Relaxed crystal structures

Fe3As (Pm-3n), relaxed in r2SCAN:
{"group": "Pm-3n", "cell": {"a": 4.627}, "sites": [["Fe", "6c", 0.25, 0, 0.5], ["As", "2a", 0, 0, 0]]}

Fe3Sb (Pm-3n), relaxed in r2SCAN:
{"group": "Pm-3n", "cell": {"a": 4.82}, "sites": [["Fe", "6c", 0.25, 0, 0.5], ["Sb", "2a", 0, 0, 0]]}

Fe2PtB (Cmcm), relaxed in r2SCAN:
{"group": "Cmcm", "cell": {"a": 3.166, "b": 19.547, "c": 2.903}, "sites": [["Fe", "4c", 0, 0.4471, 0.25], ["Fe", "4c", 0, 0.2858, 0.25], ["Pt", "4c", 0, 0.1379, 0.25], ["B", "4c", 0, 0.0253, 0.25]]}
